Relaxed structures from a DFT study of the ligand transfer F* + TiCl4 → Cl* + TiFCl3, which hands Cl to a top Al atom (originally bonded to 3 O and 3 F) on fluorinated α-Al2O3(0001), with 15.3 F per nm²

They can include metastable forms and reference structures, such as a clean host or a free molecule. Learned potentials proposed many of the starting structures, and made any amorphous part.

A slab (Al42Cl4F42O42Ti), relaxed in r2SCAN+rVV10 with the first 28 atoms held:
131
Lattice="12.5758 0 0 -6.2879 10.891 0 0 0 25" pbc="T T F"
F 10.91 0.639 6
F 1.387 1.123 6.001
F 3.873 1.349 6.001
F 6.419 2.195 6.001
F 9.472 2.679 6
F -0.618 2.905 6
F 1.928 3.751 6
F 4.981 4.235 6
F 7.466 4.461 6
F -2.563 5.307 6
F 0.489 5.791 6
F 2.975 6.017 6
F 5.521 6.863 6
F -4.002 7.347 6
F -1.516 7.573 6
F 1.03 8.419 6.001
F 4.082 8.903 6
F 6.568 9.129 6
F -3.462 9.975 6
F -0.409 10.459 6
F 2.077 10.684 6
Al 5.391 1.038 6.824
Al 0.899 2.593 6.824
Al 8.984 4.149 6.824
Al 4.492 5.705 6.824
Al 0.001 7.261 6.824
Al -4.491 8.817 6.824
Al 3.594 10.373 6.824
Al 2.696 0.519 7.153
Al 10.78 2.075 7.153
Al 6.289 3.63 7.153
Al 1.797 5.187 7.153
Al -2.694 6.742 7.153
Al 5.39 8.298 7.153
Al 0.899 9.854 7.153
O 4.28 0.076 8.065
O 6.778 0.556 8.065
O 9.605 0.924 8.066
O -0.212 1.632 8.066
O 2.287 2.112 8.066
O 5.113 2.48 8.066
O 7.873 3.188 8.066
O 10.372 3.668 8.066
O 0.622 4.036 8.066
O 3.381 4.744 8.066
O 5.88 5.223 8.066
O 8.707 5.592 8.066
O -1.11 6.299 8.066
O 1.389 6.779 8.066
O 4.215 7.147 8.066
O 6.975 7.855 8.066
O -3.103 8.335 8.066
O -0.277 8.703 8.066
O 2.483 9.412 8.065
O 4.982 9.892 8.066
O -4.767 10.259 8.066
Al 0.001 0 8.881
Al 8.085 1.556 8.88
Al 3.594 3.113 8.881
Al -0.897 4.667 8.881
Al 7.187 6.223 8.881
Al 2.695 7.78 8.881
Al -1.796 9.336 8.881
Al 5.39 1.038 9.425
Al 0.899 2.593 9.426
Al 8.985 4.149 9.427
Al 4.492 5.705 9.425
Al 0 7.261 9.426
Al -4.49 8.816 9.425
Al 3.594 10.374 9.425
O 8.362 0.114 10.241
O 11.189 0.483 10.242
O 1.113 0.962 10.242
O 3.871 1.669 10.241
O 6.697 2.038 10.241
O 9.198 2.517 10.243
O -0.621 3.224 10.243
O 2.206 3.595 10.243
O 4.705 4.072 10.241
O 7.464 4.78 10.241
O -2.286 5.15 10.243
O 0.214 5.629 10.243
O 2.972 6.336 10.243
O 5.799 6.706 10.24
O 8.299 7.185 10.243
O -1.52 7.892 10.243
O 1.307 8.261 10.241
O 3.807 8.74 10.24
O 6.565 9.449 10.24
O -3.183 9.817 10.241
O -0.684 10.297 10.241
Al 2.697 0.519 11.161
Al 10.781 2.074 11.164
Al 6.289 3.629 11.16
Al 1.798 5.187 11.164
Al -2.695 6.742 11.165
Al 5.39 8.299 11.155
Al 0.898 9.855 11.16
Al 0.001 0 11.477
Al 8.086 1.556 11.477
Al 3.594 3.112 11.477
Al -0.897 4.668 11.477
Al 7.187 6.224 11.477
Al 2.696 7.78 11.477
Al -1.796 9.335 11.477
F 7.057 0.401 12.31
F 9.6 1.241 12.312
F -0.485 1.466 12.313
F 2.566 1.957 12.311
F 5.109 2.798 12.31
F 7.599 3.025 12.31
F -1.925 3.512 12.312
F 0.617 4.355 12.312
F 3.109 4.581 12.312
F 6.155 5.067 12.304
F 8.699 5.911 12.313
F -1.384 6.136 12.312
F 1.669 6.626 12.313
F 4.214 7.464 12.307
F 6.702 7.697 12.307
F -2.826 8.181 12.312
F -0.281 9.022 12.31
F 2.21 9.252 12.304
F 5.255 9.735 12.306
F -4.769 10.575 12.305
F -2.281 10.804 12.31
Cl 5.816 6.299 15.249
Cl 3.429 8.935 15.255
Cl 6.906 9.683 15.262
Ti 5.382 8.304 15.969
Cl 5.38 8.298 18.14

A slab (Al42Cl4F42O42Ti), relaxed in r2SCAN+rVV10 with the first 28 atoms held:
131
Lattice="12.5758 0 0 -6.2879 10.891 0 0 0 25" pbc="T T F"
F 10.91 0.639 6
F 1.387 1.123 6.001
F 3.873 1.349 6.001
F 6.419 2.195 6.001
F 9.472 2.679 6
F -0.618 2.905 6
F 1.928 3.751 6
F 4.981 4.235 6
F 7.466 4.461 6
F -2.563 5.307 6
F 0.489 5.791 6
F 2.975 6.017 6
F 5.521 6.863 6
F -4.002 7.347 6
F -1.516 7.573 6
F 1.03 8.419 6.001
F 4.082 8.903 6
F 6.568 9.129 6
F -3.462 9.975 6
F -0.409 10.459 6
F 2.077 10.684 6
Al 5.391 1.038 6.824
Al 0.899 2.593 6.824
Al 8.984 4.149 6.824
Al 4.492 5.705 6.824
Al 0.001 7.261 6.824
Al -4.491 8.817 6.824
Al 3.594 10.373 6.824
Al 2.696 0.519 7.153
Al 10.78 2.075 7.153
Al 6.289 3.63 7.153
Al 1.797 5.186 7.153
Al -2.694 6.742 7.153
Al 5.391 8.298 7.153
Al 0.899 9.854 7.153
O 4.28 0.076 8.066
O 6.778 0.556 8.066
O 9.605 0.924 8.066
O -0.211 1.632 8.066
O 2.287 2.112 8.066
O 5.113 2.48 8.066
O 7.873 3.188 8.066
O 10.371 3.668 8.066
O 0.622 4.036 8.066
O 3.382 4.744 8.066
O 5.88 5.224 8.066
O 8.707 5.591 8.066
O -1.11 6.299 8.066
O 1.388 6.78 8.066
O 4.215 7.147 8.066
O 6.975 7.855 8.066
O -3.103 8.335 8.066
O -0.277 8.703 8.066
O 2.483 9.412 8.065
O 4.982 9.892 8.065
O -4.768 10.259 8.066
Al 0.001 0.001 8.881
Al 8.085 1.556 8.881
Al 3.594 3.112 8.882
Al -0.898 4.668 8.881
Al 7.187 6.223 8.881
Al 2.696 7.78 8.88
Al -1.796 9.335 8.881
Al 5.39 1.038 9.426
Al 0.899 2.593 9.426
Al 8.984 4.149 9.426
Al 4.492 5.705 9.426
Al 0.001 7.26 9.425
Al -4.49 8.817 9.425
Al 3.594 10.373 9.425
O 8.362 0.113 10.241
O 11.189 0.483 10.241
O 1.112 0.961 10.242
O 3.87 1.669 10.242
O 6.697 2.039 10.241
O 9.197 2.517 10.242
O -0.621 3.224 10.243
O 2.206 3.594 10.243
O 4.705 4.073 10.242
O 7.463 4.78 10.24
O -2.285 5.15 10.241
O 0.214 5.629 10.243
O 2.971 6.336 10.241
O 5.799 6.706 10.242
O 8.298 7.185 10.242
O -1.519 7.892 10.242
O 1.307 8.262 10.241
O 3.806 8.74 10.238
O 6.565 9.447 10.241
O -3.183 9.817 10.241
O -0.684 10.296 10.242
Al 2.696 0.518 11.163
Al 10.78 2.074 11.164
Al 6.289 3.63 11.163
Al 1.798 5.186 11.164
Al -2.694 6.741 11.161
Al 5.389 8.298 11.158
Al 0.899 9.855 11.162
Al 0.001 -0.001 11.477
Al 8.085 1.556 11.476
Al 3.594 3.111 11.477
Al -0.897 4.668 11.477
Al 7.187 6.223 11.476
Al 2.694 7.78 11.475
Al -1.796 9.335 11.477
F 7.056 0.401 12.31
F 9.6 1.242 12.311
F -0.485 1.466 12.313
F 2.564 1.956 12.311
F 5.109 2.798 12.311
F 7.599 3.025 12.31
F -1.926 3.512 12.311
F 0.617 4.355 12.312
F 3.109 4.58 12.312
F 6.158 5.068 12.309
F 8.703 5.903 12.304
F -1.385 6.136 12.312
F 1.668 6.625 12.312
F 4.211 7.465 12.304
F 6.703 7.694 12.314
F -2.827 8.18 12.307
F -0.28 9.021 12.309
F 2.211 9.249 12.308
F 5.253 9.734 12.302
F -4.772 10.573 12.308
F -2.282 10.803 12.311
Cl 5.224 6.578 15.242
Cl -3.867 7.23 15.295
Cl 6.418 9.942 15.332
Ti 6.769 7.903 16
Cl 6.741 7.853 18.171

A slab (Al42ClF41O42), relaxed in r2SCAN+rVV10 with the first 28 atoms held:
126
Lattice="12.5758 0 0 -6.2879 10.891 0 0 0 25" pbc="T T F"
F 10.91 0.639 6
F 1.387 1.123 6.001
F 3.873 1.349 6.001
F 6.419 2.195 6.001
F 9.472 2.679 6
F -0.618 2.905 6
F 1.928 3.751 6
F 4.981 4.235 6
F 7.466 4.461 6
F -2.563 5.307 6
F 0.489 5.791 6
F 2.975 6.017 6
F 5.521 6.863 6
F -4.002 7.347 6
F -1.516 7.573 6
F 1.03 8.419 6.001
F 4.082 8.903 6
F 6.568 9.129 6
F -3.462 9.975 6
F -0.409 10.459 6
F 2.077 10.684 6
Al 5.391 1.038 6.824
Al 0.899 2.593 6.824
Al 8.984 4.149 6.824
Al 4.492 5.705 6.824
Al 0.001 7.261 6.824
Al -4.491 8.817 6.824
Al 3.594 10.373 6.824
Al 1.795 5.175 7.144
Al -2.696 6.74 7.147
Al 2.675 0.518 7.16
Al 10.794 2.06 7.166
Al 6.289 3.629 7.151
Al 5.404 8.322 7.158
Al 0.893 9.861 7.15
O 9.572 0.923 8.039
O 2.308 2.145 8.03
O 6.984 7.824 8.035
O 4.282 0.083 8.068
O 6.774 0.554 8.068
O -0.206 1.642 8.075
O 5.119 2.486 8.069
O 7.867 3.195 8.071
O 10.367 3.666 8.074
O 0.624 4.053 8.068
O 3.381 4.761 8.079
O 5.875 5.224 8.07
O 8.714 5.588 8.069
O -1.109 6.295 8.076
O 1.384 6.769 8.068
O 4.214 7.152 8.076
O -3.091 8.324 8.067
O -0.282 8.7 8.067
O 2.476 9.402 8.082
O 4.963 9.878 8.102
O -4.761 10.253 8.06
Al 2.685 7.765 8.814
Al 8.081 1.559 8.876
Al 3.593 3.11 8.878
Al -0.899 4.65 8.885
Al 7.196 6.219 8.863
Al -1.801 9.348 8.879
Al 0.019 0.032 9.102
Al 5.376 1.049 9.425
Al 0.911 2.591 9.409
Al 8.983 4.14 9.433
Al 4.491 5.696 9.421
Al -0.041 7.251 9.419
Al -4.466 8.823 9.379
Al 3.603 10.398 9.417
O 6.643 9.424 10.15
O 8.351 0.098 10.248
O 11.127 0.495 10.193
O 1.173 1.024 10.177
O 3.864 1.675 10.242
O 6.697 2.034 10.247
O 9.198 2.51 10.245
O 2.211 3.615 10.243
O 4.704 4.078 10.25
O 7.451 4.785 10.246
O 5.769 6.723 10.242
O 1.262 8.285 10.222
O -3.185 9.813 10.237
O -0.699 10.31 10.247
O -0.604 3.233 10.251
O -2.294 5.149 10.257
O 0.222 5.649 10.277
O 2.98 6.353 10.293
O 8.277 7.186 10.255
O -1.532 7.893 10.257
O 3.817 8.704 10.364
Al 5.524 8.437 10.961
Al 2.584 0.512 11.114
Al 10.841 1.99 11.118
Al 6.281 3.618 11.162
Al 1.798 5.157 11.183
Al -2.714 6.743 11.174
Al 0.86 9.903 11.162
Al 2.546 7.81 11.367
Al 8.115 1.569 11.474
Al 3.583 3.075 11.473
Al -0.916 4.649 11.485
Al 7.15 6.225 11.464
Al -1.83 9.357 11.475
F 7.08 0.416 12.328
F 9.621 1.214 12.313
F 2.522 1.941 12.311
F 5.102 2.785 12.314
F 7.601 3.03 12.313
F -1.903 3.453 12.303
F 0.61 4.384 12.342
F 3.11 4.55 12.329
F 6.13 5.067 12.31
F 8.649 5.95 12.338
F -1.419 6.113 12.333
F 6.494 7.659 12.322
F -2.836 8.186 12.323
F -0.3 9.053 12.312
F 2.202 9.21 12.333
F -2.354 10.812 12.299
F -0.474 1.443 12.422
F 1.787 6.636 12.386
F 5.163 9.633 12.375
F -4.808 10.506 12.398
Al 6.229 10.813 13.08
Cl 6.17 10.723 15.139
